Relaxed structures from a DFT study of gaseous IrCp(CO)(SMe2); name: carbonyl(cyclopentadienyl)(dimethyl sulfide)iridium

They can include metastable forms and fragments. An ion may have rearranged or come apart. Learned potentials proposed many of the starting structures.

The neutral form of IrCp(CO)(SMe2) (8 C, 11 H, 1 Ir, 1 O and 1 S atoms, singlet), relaxed in ωB97X-D3(BJ):
22
pbc="F F F"
Ir 0.303 0.481 0.302
C -1.451 1.113 1.633
C -1.481 1.914 0.431
C -0.292 2.682 0.375
C 0.512 2.305 1.511
C -0.245 1.386 2.324
H -2.238 0.435 1.96
H -2.294 1.937 -0.293
H -0.024 3.406 -0.393
H 1.478 2.734 1.773
H 0.065 0.964 3.278
C 1.981 -0.086 -0.129
O 3.028 -0.491 -0.432
C 0.095 -2.82 -0.225
S -0.591 -1.268 -0.818
C 0.032 -1.332 -2.503
H -0.195 -2.913 0.829
H -0.322 -3.656 -0.805
H 1.19 -2.804 -0.298
H -0.382 -2.21 -3.019
H -0.299 -0.412 -3
H 1.13 -1.367 -2.501

The cation of IrCp(CO)(SMe2) (8 C, 11 H, 1 Ir, 1 O and 1 S atoms, charge +1, doublet), relaxed in ωB97X-D3(BJ):
22
pbc="F F F"
Ir 0.497 0.638 -0.12
C -0.151 0.59 2.024
C -1.044 1.422 1.267
C -0.307 2.542 0.764
C 1.06 2.358 1.131
C 1.155 1.155 1.919
H -0.414 -0.319 2.564
H -2.119 1.275 1.159
H -0.707 3.36 0.164
H 1.882 3.031 0.892
H 2.062 0.758 2.374
C 2.127 0.308 -1.033
O 3.133 0.136 -1.535
C -1.841 -1.731 -0.397
S -0.762 -0.769 -1.461
C 0.26 -2.066 -2.165
H -2.532 -1.034 0.094
H -2.416 -2.424 -1.027
H -1.257 -2.282 0.351
H -0.393 -2.748 -2.727
H 0.965 -1.592 -2.86
H 0.802 -2.607 -1.379

The anion of IrCp(CO)(SMe2) (8 C, 11 H, 1 Ir, 1 O and 1 S atoms, charge -1, doublet), relaxed in ωB97X-D3(BJ):
22
pbc="F F F"
Ir 0.484 1.51 -0.522
C -1.306 1.773 0.936
C -0.439 2.906 1.078
C 0.827 2.471 1.574
C 0.774 1.043 1.664
C -0.547 0.613 1.28
H -2.351 1.794 0.627
H -0.713 3.941 0.866
H 1.679 3.105 1.819
H 1.574 0.395 2.024
H -0.915 -0.414 1.294
C 1.256 0.571 -1.849
O 1.745 -0.077 -2.713
C 0.908 -2.539 -0.219
S -0.832 -2.993 -0.273
C -1.392 -1.856 -1.551
H 1.384 -3.153 0.56
H 1.395 -2.734 -1.185
H 1.021 -1.472 0.023
H -0.92 -2.091 -2.516
H -2.482 -1.977 -1.64
H -1.149 -0.816 -1.279

The neutral form of Ir(CO)(SMe2) (3 C, 6 H, 1 Ir, 1 O and 1 S atoms, doublet), relaxed in ωB97X-D3(BJ):
12
pbc="F F F"
Ir 0.36 -0.478 -1.82
C 0.013 -0.94 -3.571
O -0.199 -1.227 -4.661
C -0.027 1.624 0.752
S 0.885 0.113 0.391
C 0.008 -1.042 1.46
H 0.378 2.404 0.11
H 0.124 1.895 1.798
H -1.087 1.493 0.538
H 0.438 -2.027 1.287
H 0.159 -0.754 2.501
H -1.052 -1.061 1.215

The cation of Ir(CO)(SMe2) (3 C, 6 H, 1 Ir, 1 O and 1 S atoms, charge +1, singlet), relaxed in ωB97X-D3(BJ):
12
pbc="F F F"
Ir 1.834 0.441 1.433
C 2.337 -0.035 -0.224
O 2.602 -0.339 -1.287
C -0.754 1.328 -0.373
S -0.301 0.296 1.023
C -0.723 -1.337 0.411
H -0.475 2.352 -0.129
H -1.835 1.256 -0.494
H -0.243 0.995 -1.276
H -0.426 -2.058 1.17
H -1.805 -1.364 0.276
H -0.213 -1.536 -0.53

The anion of Ir(CO)(SMe2) (3 C, 6 H, 1 Ir, 1 O and 1 S atoms, charge -1, singlet), relaxed in ωB97X-D3(BJ):
12
pbc="F F F"
Ir -0.23 0.301 -1.975
C -0.041 -0.107 -3.719
O 0.273 -0.444 -4.802
C -0.031 1.353 1.383
S 0.6 0.223 0.091
C 0.047 -1.294 0.921
H 0.195 2.367 1.051
H 0.466 1.16 2.339
H -1.112 1.249 1.498
H 0.332 -2.12 0.272
H 0.538 -1.389 1.896
H -1.036 -1.298 1.045
